Relaxed structures from a DFT study of atomic F adsorbed on Co(0001), with a full layer of H in fcc hollows

They can include metastable forms and reference structures, such as a clean host or a free molecule. Learned potentials proposed many of the starting structures, and made any amorphous part.

A slab (Co64FH16, net moment 115.9 μB), relaxed in r2SCAN+rVV10 with the first 32 atoms held:
81
Lattice="9.8533 0 0 -4.9267 8.5332 0 0 0 24" pbc="T T F"
Co 0 1.422 5
Co 2.463 1.422 5
Co 4.927 1.422 5
Co 7.39 1.422 5
Co -1.232 3.555 5
Co 1.232 3.555 5
Co 3.695 3.555 5
Co 6.158 3.555 5
Co -2.463 5.689 5
Co 0 5.689 5
Co 2.463 5.689 5
Co 4.927 5.689 5
Co -3.695 7.822 5
Co -1.232 7.822 5
Co 1.232 7.822 5
Co 3.695 7.822 5
Co 1.232 0.711 7.001
Co 3.695 0.711 7.001
Co 6.158 0.711 7.001
Co 8.622 0.711 7.001
Co 0 2.844 7.001
Co 2.463 2.844 7.001
Co 4.927 2.844 7.001
Co 7.39 2.844 7.001
Co -1.232 4.978 7.001
Co 1.232 4.978 7.001
Co 3.695 4.978 7.001
Co 6.158 4.978 7.001
Co -2.463 7.111 7.001
Co 0 7.111 7.001
Co 2.463 7.111 7.001
Co 4.927 7.111 7.001
Co 2.435 1.434 9.042
Co 4.907 1.434 9.045
Co 3.671 3.574 9.041
Co -0.022 1.436 9.062
Co 7.366 1.435 9.061
Co -1.255 3.569 9.063
Co 1.2 3.574 9.054
Co 6.144 3.573 9.052
Co -2.488 5.703 9.065
Co -0.023 5.702 9.063
Co 2.441 5.701 9.062
Co 4.901 5.702 9.061
Co -3.719 7.837 9.061
Co -1.254 7.826 9.052
Co 1.208 7.836 9.061
Co 3.672 7.835 9.055
Co 3.672 0.74 10.984
Co 8.599 0.724 11.037
Co 4.89 2.85 10.984
Co -0.023 2.853 11.046
Co 2.452 2.851 10.988
Co 7.365 2.855 11.049
Co -1.256 4.991 11.048
Co 1.212 4.994 11.046
Co 6.134 4.992 11.045
Co -2.488 7.125 11.045
Co -0.021 7.127 11.049
Co 2.441 7.124 11.037
Co 4.904 7.124 11.04
Co 1.225 0.733 11.056
Co 6.121 0.733 11.055
Co 3.673 4.973 11.056
H 2.452 0.041 11.964
H 4.896 0.043 11.967
H 7.363 0.016 11.959
H 9.843 0.015 11.961
H 1.248 2.14 11.97
H 6.106 2.138 11.967
H 8.599 2.137 11.971
H 2.466 4.25 11.97
H -0.019 4.278 11.968
H 4.886 4.257 11.963
H 7.371 4.278 11.971
H -1.251 6.41 11.971
H 1.217 6.418 11.971
H 3.677 6.402 11.961
H 6.125 6.419 11.967
H 3.629 2.16 13.211
F 3.731 2.122 14.139

A slab (Co64FH16, net moment 115.9 μB), relaxed in r2SCAN+rVV10 with the first 32 atoms held:
81
Lattice="9.8533 0 0 -4.9267 8.5332 0 0 0 24" pbc="T T F"
Co 0 1.422 5
Co 2.463 1.422 5
Co 4.927 1.422 5
Co 7.39 1.422 5
Co -1.232 3.555 5
Co 1.232 3.555 5
Co 3.695 3.555 5
Co 6.158 3.555 5
Co -2.463 5.689 5
Co 0 5.689 5
Co 2.463 5.689 5
Co 4.927 5.689 5
Co -3.695 7.822 5
Co -1.232 7.822 5
Co 1.232 7.822 5
Co 3.695 7.822 5
Co 1.232 0.711 7.001
Co 3.695 0.711 7.001
Co 6.158 0.711 7.001
Co 8.622 0.711 7.001
Co 0 2.844 7.001
Co 2.463 2.844 7.001
Co 4.927 2.844 7.001
Co 7.39 2.844 7.001
Co -1.232 4.978 7.001
Co 1.232 4.978 7.001
Co 3.695 4.978 7.001
Co 6.158 4.978 7.001
Co -2.463 7.111 7.001
Co 0 7.111 7.001
Co 2.463 7.111 7.001
Co 4.927 7.111 7.001
Co 3.667 3.567 9.041
Co 6.138 3.567 9.045
Co 4.902 5.707 9.042
Co -0.023 1.435 9.055
Co 2.439 1.437 9.061
Co 4.903 1.426 9.053
Co 7.366 1.436 9.061
Co -1.256 3.569 9.061
Co 1.209 3.569 9.062
Co -2.478 5.707 9.052
Co -0.024 5.702 9.063
Co 2.431 5.707 9.054
Co -3.721 7.835 9.061
Co -1.257 7.836 9.065
Co 1.208 7.836 9.063
Co 3.672 7.834 9.062
Co 1.209 0.724 11.04
Co 3.669 0.725 11.045
Co 6.137 0.727 11.049
Co 8.598 0.723 11.037
Co -0.023 2.858 11.037
Co 4.903 2.873 10.984
Co -1.257 4.988 11.049
Co 1.208 4.987 11.046
Co 3.683 4.984 10.988
Co 6.121 4.983 10.984
Co -2.488 7.125 11.045
Co -0.024 7.124 11.048
Co 2.443 7.127 11.047
Co 2.456 2.866 11.056
Co 7.352 2.866 11.055
Co 4.904 7.106 11.056
H 2.429 0.019 11.967
H 4.907 0.01 11.97
H 7.375 0.018 11.971
H 9.835 0.002 11.961
H 1.221 2.148 11.961
H 8.594 2.149 11.959
H 3.683 2.174 11.964
H 6.127 2.176 11.968
H -0.023 4.271 11.971
H 2.479 4.273 11.97
H 7.338 4.272 11.966
H -1.251 6.411 11.971
H 1.212 6.411 11.968
H 3.698 6.383 11.97
H 6.117 6.39 11.963
H 4.861 4.292 13.21
F 4.965 4.275 14.137

A slab (Co64FH16, net moment 115.9 μB), relaxed in r2SCAN+rVV10 with the first 32 atoms held:
81
Lattice="9.8533 0 0 -4.9267 8.5332 0 0 0 24" pbc="T T F"
Co 0 1.422 5
Co 2.463 1.422 5
Co 4.927 1.422 5
Co 7.39 1.422 5
Co -1.232 3.555 5
Co 1.232 3.555 5
Co 3.695 3.555 5
Co 6.158 3.555 5
Co -2.463 5.689 5
Co 0 5.689 5
Co 2.463 5.689 5
Co 4.927 5.689 5
Co -3.695 7.822 5
Co -1.232 7.822 5
Co 1.232 7.822 5
Co 3.695 7.822 5
Co 1.232 0.711 7.001
Co 3.695 0.711 7.001
Co 6.158 0.711 7.001
Co 8.622 0.711 7.001
Co 0 2.844 7.001
Co 2.463 2.844 7.001
Co 4.927 2.844 7.001
Co 7.39 2.844 7.001
Co -1.232 4.978 7.001
Co 1.232 4.978 7.001
Co 3.695 4.978 7.001
Co 6.158 4.978 7.001
Co -2.463 7.111 7.001
Co 0 7.111 7.001
Co 2.463 7.111 7.001
Co 4.927 7.111 7.001
Co 1.202 3.567 9.04
Co 3.676 3.566 9.042
Co 2.438 5.709 9.04
Co -0.024 1.437 9.06
Co 2.441 1.425 9.052
Co 4.903 1.439 9.063
Co 7.368 1.435 9.055
Co -1.255 3.57 9.061
Co 6.132 3.568 9.063
Co -2.486 5.702 9.065
Co -0.031 5.707 9.056
Co 4.913 5.707 9.052
Co -3.719 7.836 9.065
Co -1.254 7.835 9.065
Co 1.207 7.835 9.061
Co 3.67 7.835 9.06
Co 1.205 0.725 11.046
Co 3.676 0.722 11.048
Co 6.136 0.725 11.035
Co 8.6 0.724 11.041
Co 2.44 2.867 10.973
Co 7.367 2.857 11.035
Co 1.226 4.981 10.985
Co 3.663 4.987 10.974
Co 6.14 4.989 11.048
Co -2.486 7.124 11.048
Co 4.901 7.127 11.046
Co -0.012 2.861 11.052
Co 4.882 2.87 11.072
Co -1.253 4.987 11.05
Co -0.019 7.125 11.051
Co 2.443 7.113 11.052
H 2.443 0.009 11.97
H 4.914 0.013 11.973
H 7.374 0.005 11.961
H 9.819 0.019 11.97
H 8.61 2.145 11.961
H 1.211 2.178 11.961
H 3.669 2.171 11.977
H 6.125 2.153 11.962
H 0.01 4.263 11.964
H 4.881 4.271 11.976
H 7.372 4.271 11.973
H -1.249 6.41 11.973
H 1.24 6.393 11.964
H 3.646 6.395 11.961
H 6.14 6.413 11.97
H 3.405 3.724 13.448
F 2.792 4.089 14.045

A slab (Co64FH16, net moment 99.1 μB), relaxed in rev-vdW-DF2 with the first 32 atoms held:
81
Lattice="9.8918 0 0 -4.9459 8.5665 0 0 0 24.0936" pbc="T T F"
Co 0 1.428 5.02
Co 2.473 1.428 5.02
Co 4.946 1.428 5.02
Co 7.419 1.428 5.02
Co -1.237 3.569 5.02
Co 1.237 3.569 5.02
Co 3.709 3.569 5.02
Co 6.182 3.569 5.02
Co -2.473 5.711 5.02
Co 0 5.711 5.02
Co 2.473 5.711 5.02
Co 4.946 5.711 5.02
Co -3.709 7.853 5.02
Co -1.237 7.853 5.02
Co 1.237 7.853 5.02
Co 3.709 7.853 5.02
Co 1.237 0.714 7.028
Co 3.709 0.714 7.028
Co 6.182 0.714 7.028
Co 8.656 0.714 7.028
Co 0 2.855 7.028
Co 2.473 2.855 7.028
Co 4.946 2.855 7.028
Co 7.419 2.855 7.028
Co -1.237 4.997 7.028
Co 1.237 4.997 7.028
Co 3.709 4.997 7.028
Co 6.182 4.997 7.028
Co -2.473 7.139 7.028
Co 0 7.139 7.028
Co 2.473 7.139 7.028
Co 4.946 7.139 7.028
Co -0.03 1.413 9.038
Co 2.497 1.414 9.038
Co 4.946 1.431 9.049
Co 7.412 1.43 9.049
Co 1.235 3.603 9.038
Co 6.179 3.572 9.048
Co -2.477 5.712 9.048
Co -0.005 5.716 9.049
Co 2.474 5.715 9.05
Co 4.946 5.711 9.048
Co 3.706 7.85 9.05
Co -1.239 7.851 9.049
Co 1.233 7.854 9.049
Co -1.24 3.571 9.053
Co 3.708 3.572 9.054
Co -3.713 7.852 9.054
H 1.235 2.142 10.038
Co 3.736 0.698 11.023
Co 6.18 0.715 11.035
Co 8.621 0.697 11.024
Co 4.95 2.858 11.03
Co 7.41 2.858 11.028
Co -1.243 5.004 11.028
Co 1.234 5.035 11.024
Co 3.71 5.004 11.03
Co 6.18 4.999 11.031
Co -2.473 7.134 11.03
Co -0.002 7.141 11.035
Co 2.467 7.142 11.035
Co 4.941 7.134 11.031
Co 1.231 0.692 11.108
Co -0.02 2.867 11.105
Co 2.489 2.871 11.107
H 3.757 2.115 11.961
H 6.177 2.149 11.956
H 8.595 2.115 11.96
H -0.007 4.349 11.96
H 4.937 4.287 11.955
H 7.417 4.284 11.952
H 2.468 4.352 11.964
H -1.245 6.426 11.956
H 1.23 6.44 11.972
H 3.709 6.425 11.957
H 6.175 6.431 11.955
H -2.426 8.538 11.961
H 4.884 8.536 11.964
H 0.002 8.565 11.967
H 2.456 8.564 11.972
F 1.232 2.144 12.618

A slab (Co64FH16, net moment 101 μB), relaxed in vdW-DF2 with the first 32 atoms held:
81
Lattice="10.2031 0 0 -5.1016 8.8362 0 0 0 24.852" pbc="T T F"
Co 0 1.472 5.178
Co 2.55 1.472 5.178
Co 5.102 1.472 5.178
Co 7.652 1.472 5.178
Co -1.276 3.681 5.178
Co 1.276 3.681 5.178
Co 3.826 3.681 5.178
Co 6.377 3.681 5.178
Co -2.55 5.891 5.178
Co 0 5.891 5.178
Co 2.55 5.891 5.178
Co 5.102 5.891 5.178
Co -3.826 8.1 5.178
Co -1.276 8.1 5.178
Co 1.276 8.1 5.178
Co 3.826 8.1 5.178
Co 1.276 0.736 7.25
Co 3.826 0.736 7.25
Co 6.377 0.736 7.25
Co 8.928 0.736 7.25
Co 0 2.945 7.25
Co 2.55 2.945 7.25
Co 5.102 2.945 7.25
Co 7.652 2.945 7.25
Co -1.276 5.155 7.25
Co 1.276 5.155 7.25
Co 3.826 5.155 7.25
Co 6.377 5.155 7.25
Co -2.55 7.363 7.25
Co 0 7.363 7.25
Co 2.55 7.363 7.25
Co 5.102 7.363 7.25
Co -0.03 1.456 9.324
Co 2.576 1.458 9.325
Co 5.102 1.475 9.334
Co 7.646 1.474 9.334
Co -1.281 3.685 9.327
Co 1.274 3.716 9.324
Co 3.827 3.686 9.329
Co 6.374 3.684 9.329
Co -2.554 5.892 9.329
Co -0.005 5.895 9.334
Co 2.552 5.895 9.335
Co 5.101 5.891 9.329
Co -3.829 8.096 9.329
Co -1.278 8.098 9.334
Co 1.272 8.101 9.334
Co 3.823 8.097 9.335
H 1.275 2.209 10.355
Co 3.859 0.717 11.371
Co 6.375 0.736 11.385
Co 8.888 0.716 11.373
Co 5.104 2.949 11.374
Co 7.644 2.949 11.373
Co -1.283 5.16 11.373
Co 1.273 5.199 11.373
Co 3.827 5.16 11.375
Co 6.374 5.156 11.373
Co -2.552 7.359 11.375
Co -0.001 7.365 11.385
Co 2.544 7.367 11.384
Co 5.097 7.36 11.375
Co 1.269 0.708 11.465
Co -0.025 2.96 11.461
Co 2.572 2.965 11.465
H 3.87 2.189 12.278
H 6.37 2.215 12.268
H 8.87 2.188 12.276
H 5.095 4.424 12.266
H 7.644 4.423 12.263
H -0.011 4.479 12.276
H 2.549 4.481 12.283
H -1.284 6.63 12.268
H 1.269 6.649 12.294
H 3.824 6.628 12.269
H 6.369 6.629 12.267
H -2.511 8.808 12.278
H 0.007 8.832 12.289
H 2.529 8.83 12.293
H 5.047 8.806 12.283
F 1.271 2.211 12.988

A slab (Co64FH16, net moment 104.2 μB), relaxed in RPBE with the first 32 atoms held:
81
Lattice="10.0524 0 0 -5.0262 8.7056 0 0 0 24.4848" pbc="T T F"
Co 0 1.451 5.101
Co 2.513 1.451 5.101
Co 5.027 1.451 5.101
Co 7.539 1.451 5.101
Co -1.257 3.627 5.101
Co 1.257 3.627 5.101
Co 3.77 3.627 5.101
Co 6.282 3.627 5.101
Co -2.513 5.804 5.101
Co 0 5.804 5.101
Co 2.513 5.804 5.101
Co 5.026 5.804 5.101
Co -3.77 7.98 5.101
Co -1.257 7.98 5.101
Co 1.257 7.98 5.101
Co 3.77 7.98 5.101
Co 1.257 0.725 7.142
Co 3.77 0.725 7.142
Co 6.282 0.725 7.142
Co 8.796 0.725 7.142
Co 0 2.901 7.142
Co 2.513 2.901 7.142
Co 5.027 2.901 7.142
Co 7.539 2.901 7.142
Co -1.257 5.079 7.142
Co 1.257 5.079 7.142
Co 3.77 5.079 7.142
Co 6.282 5.079 7.142
Co -2.513 7.255 7.142
Co 0 7.255 7.142
Co 2.513 7.255 7.142
Co 5.027 7.255 7.142
Co -0.031 1.438 9.192
Co 2.533 1.44 9.193
Co 5.025 1.456 9.197
Co 7.53 1.456 9.198
Co -1.265 3.632 9.197
Co 3.767 3.632 9.199
Co 6.276 3.632 9.197
Co 1.252 3.66 9.192
Co -2.52 5.807 9.197
Co -0.009 5.81 9.198
Co 2.512 5.809 9.198
Co 5.022 5.806 9.198
Co -3.776 7.98 9.2
Co -1.261 7.979 9.197
Co 1.251 7.983 9.199
Co 3.764 7.978 9.198
H 1.253 2.178 10.216
Co 3.797 0.71 11.199
Co 6.277 0.728 11.219
Co 8.756 0.709 11.202
Co 5.026 2.907 11.21
Co 7.526 2.907 11.209
Co -1.268 5.087 11.209
Co 1.251 5.121 11.202
Co 3.766 5.087 11.21
Co 6.276 5.082 11.211
Co -2.517 7.252 11.21
Co -0.005 7.258 11.219
Co 2.504 7.26 11.217
Co 5.017 7.253 11.211
Co 1.247 0.709 11.293
Co -0.023 2.915 11.287
Co 2.522 2.918 11.293
H 3.813 2.152 12.12
H 6.274 2.184 12.119
H 8.734 2.151 12.118
H -0.008 4.419 12.118
H 2.505 4.419 12.126
H 5.014 4.357 12.116
H 7.53 4.358 12.114
H -1.268 6.533 12.119
H 1.25 6.549 12.136
H 3.764 6.532 12.118
H 6.273 6.537 12.117
H -2.47 8.68 12.12
H 0.003 8.704 12.132
H 2.493 8.702 12.136
H 4.965 8.68 12.126
F 1.251 2.179 12.842

A slab (Co64FH16, net moment 99.2 μB), relaxed in rev-vdW-DF2 with the first 32 atoms held:
81
Lattice="9.8918 0 0 -4.9459 8.5665 0 0 0 24.0936" pbc="T T F"
Co 0 1.428 5.02
Co 2.473 1.428 5.02
Co 4.946 1.428 5.02
Co 7.419 1.428 5.02
Co -1.237 3.569 5.02
Co 1.237 3.569 5.02
Co 3.709 3.569 5.02
Co 6.182 3.569 5.02
Co -2.473 5.711 5.02
Co 0 5.711 5.02
Co 2.473 5.711 5.02
Co 4.946 5.711 5.02
Co -3.709 7.853 5.02
Co -1.237 7.853 5.02
Co 1.237 7.853 5.02
Co 3.709 7.853 5.02
Co 1.237 0.714 7.028
Co 3.709 0.714 7.028
Co 6.182 0.714 7.028
Co 8.656 0.714 7.028
Co 0 2.855 7.028
Co 2.473 2.855 7.028
Co 4.946 2.855 7.028
Co 7.419 2.855 7.028
Co -1.237 4.997 7.028
Co 1.237 4.997 7.028
Co 3.709 4.997 7.028
Co 6.182 4.997 7.028
Co -2.473 7.139 7.028
Co 0 7.139 7.028
Co 2.473 7.139 7.028
Co 4.946 7.139 7.028
Co 2.47 1.427 9.041
Co 4.947 1.427 9.04
Co 1.231 3.572 9.049
Co 3.708 3.572 9.041
Co 6.185 3.573 9.05
Co -1.238 7.849 9.05
Co 3.708 7.853 9.05
Co -0.001 1.428 9.052
Co 7.417 1.428 9.052
Co -1.239 3.569 9.054
Co -2.475 5.712 9.055
Co -0.001 5.713 9.054
Co 2.472 5.712 9.052
Co 4.944 5.712 9.052
Co -3.711 7.854 9.052
Co 1.235 7.854 9.052
Co 1.249 0.722 11.037
Co 3.707 0.735 10.995
Co 6.168 0.722 11.037
Co 8.655 0.715 11.031
Co 2.487 2.848 10.993
Co 4.927 2.847 10.994
Co 0 2.856 11.037
Co 7.415 2.856 11.038
Co -1.239 4.999 11.039
Co 1.236 4.997 11.037
Co 3.708 4.982 11.037
Co 6.178 4.997 11.038
Co -2.475 7.143 11.039
Co -0.002 7.142 11.038
Co 2.471 7.138 11.031
Co 4.945 7.139 11.033
H 0.003 0.007 11.95
H 7.407 0.007 11.947
H 3.705 6.419 11.95
H 2.478 0.029 11.954
H 4.932 0.028 11.952
H 1.257 2.139 11.952
H 6.151 2.14 11.952
H 8.65 2.139 11.958
H -0.006 4.287 11.959
H 2.485 4.267 11.952
H 4.923 4.264 11.954
H 7.412 4.287 11.96
H -1.243 6.428 11.96
H 1.237 6.431 11.959
H 6.175 6.429 11.96
H 3.704 2.151 13.217
F 3.708 2.152 14.164

A slab (Co64FH16, net moment 101.1 μB), relaxed in vdW-DF2 with the first 32 atoms held:
81
Lattice="10.2031 0 0 -5.1016 8.8362 0 0 0 24.852" pbc="T T F"
Co 0 1.472 5.178
Co 2.55 1.472 5.178
Co 5.102 1.472 5.178
Co 7.652 1.472 5.178
Co -1.276 3.681 5.178
Co 1.276 3.681 5.178
Co 3.826 3.681 5.178
Co 6.377 3.681 5.178
Co -2.55 5.891 5.178
Co 0 5.891 5.178
Co 2.55 5.891 5.178
Co 5.102 5.891 5.178
Co -3.826 8.1 5.178
Co -1.276 8.1 5.178
Co 1.276 8.1 5.178
Co 3.826 8.1 5.178
Co 1.276 0.736 7.25
Co 3.826 0.736 7.25
Co 6.377 0.736 7.25
Co 8.928 0.736 7.25
Co 0 2.945 7.25
Co 2.55 2.945 7.25
Co 5.102 2.945 7.25
Co 7.652 2.945 7.25
Co -1.276 5.155 7.25
Co 1.276 5.155 7.25
Co 3.826 5.155 7.25
Co 6.377 5.155 7.25
Co -2.55 7.363 7.25
Co 0 7.363 7.25
Co 2.55 7.363 7.25
Co 5.102 7.363 7.25
Co -0.002 1.474 9.338
Co 2.546 1.472 9.325
Co 5.103 1.472 9.324
Co 7.65 1.473 9.338
Co -1.279 3.683 9.34
Co 1.268 3.686 9.333
Co 3.824 3.686 9.325
Co 6.379 3.686 9.334
Co -2.554 5.892 9.341
Co -0.002 5.893 9.34
Co 2.549 5.892 9.338
Co 5.098 5.893 9.339
Co -3.829 8.102 9.339
Co -1.278 8.096 9.334
Co 1.273 8.101 9.338
Co 3.824 8.101 9.336
Co 3.822 0.768 11.337
Co 2.571 2.933 11.335
Co 5.072 2.933 11.337
Co 1.289 0.747 11.389
Co 6.359 0.747 11.388
Co 8.926 0.739 11.383
Co -0.005 2.946 11.388
Co 7.65 2.945 11.389
Co 3.824 5.138 11.389
Co -1.28 5.157 11.39
Co 1.272 5.158 11.388
Co 6.371 5.157 11.389
Co -2.556 7.367 11.389
Co -0.001 7.366 11.389
Co 2.547 7.364 11.383
Co 5.099 7.365 11.385
H 0.001 0.008 12.269
H 2.561 0.034 12.27
H 5.078 0.031 12.266
H 7.638 0.008 12.266
H 1.297 2.213 12.266
H 6.338 2.214 12.266
H 8.92 2.205 12.283
H -0.01 4.423 12.279
H 2.558 4.398 12.266
H 5.077 4.392 12.27
H 7.644 4.424 12.279
H -1.285 6.631 12.279
H 1.275 6.636 12.283
H 3.82 6.622 12.268
H 6.365 6.634 12.282
H 3.838 2.199 13.78
F 3.829 2.203 14.722

A slab (Co64FH16, net moment 104.3 μB), relaxed in RPBE with the first 32 atoms held:
81
Lattice="10.0524 0 0 -5.0262 8.7056 0 0 0 24.4848" pbc="T T F"
Co 0 1.451 5.101
Co 2.513 1.451 5.101
Co 5.027 1.451 5.101
Co 7.539 1.451 5.101
Co -1.257 3.627 5.101
Co 1.257 3.627 5.101
Co 3.77 3.627 5.101
Co 6.282 3.627 5.101
Co -2.513 5.804 5.101
Co 0 5.804 5.101
Co 2.513 5.804 5.101
Co 5.026 5.804 5.101
Co -3.77 7.98 5.101
Co -1.257 7.98 5.101
Co 1.257 7.98 5.101
Co 3.77 7.98 5.101
Co 1.257 0.725 7.142
Co 3.77 0.725 7.142
Co 6.282 0.725 7.142
Co 8.796 0.725 7.142
Co 0 2.901 7.142
Co 2.513 2.901 7.142
Co 5.027 2.901 7.142
Co 7.539 2.901 7.142
Co -1.257 5.079 7.142
Co 1.257 5.079 7.142
Co 3.77 5.079 7.142
Co 6.282 5.079 7.142
Co -2.513 7.255 7.142
Co 0 7.255 7.142
Co 2.513 7.255 7.142
Co 5.027 7.255 7.142
Co -0.004 1.454 9.205
Co 2.506 1.452 9.193
Co 5.024 1.452 9.193
Co 7.534 1.453 9.204
Co -1.262 3.629 9.207
Co 1.246 3.633 9.201
Co 3.765 3.632 9.193
Co 6.282 3.633 9.202
Co -2.519 5.807 9.208
Co -0.005 5.807 9.207
Co 2.508 5.805 9.205
Co 5.02 5.806 9.205
Co -3.775 7.984 9.205
Co -1.262 7.977 9.201
Co 1.252 7.983 9.204
Co 3.765 7.982 9.202
Co 1.265 0.736 11.224
Co 3.763 0.746 11.174
Co 6.264 0.736 11.223
Co 8.791 0.729 11.217
Co -0.007 2.905 11.223
Co 2.521 2.897 11.172
Co 5.004 2.897 11.175
Co 7.532 2.903 11.225
Co -1.264 5.082 11.225
Co 1.25 5.082 11.224
Co 3.764 5.065 11.224
Co 6.273 5.08 11.225
Co -2.521 7.261 11.224
Co -0.005 7.26 11.224
Co 2.507 7.257 11.217
Co 5.021 7.258 11.218
H 0.001 0.008 12.117
H 2.515 0.035 12.124
H 5.008 0.031 12.12
H 7.523 0.009 12.116
H 1.272 2.175 12.119
H 6.248 2.175 12.12
H 8.787 2.175 12.128
H 2.523 4.339 12.119
H 4.995 4.334 12.124
H -0.012 4.359 12.128
H 7.53 4.359 12.128
H -1.267 6.533 12.128
H 1.253 6.537 12.128
H 3.763 6.524 12.117
H 6.269 6.536 12.127
H 3.696 2.105 13.885
F 3.698 2.098 14.821
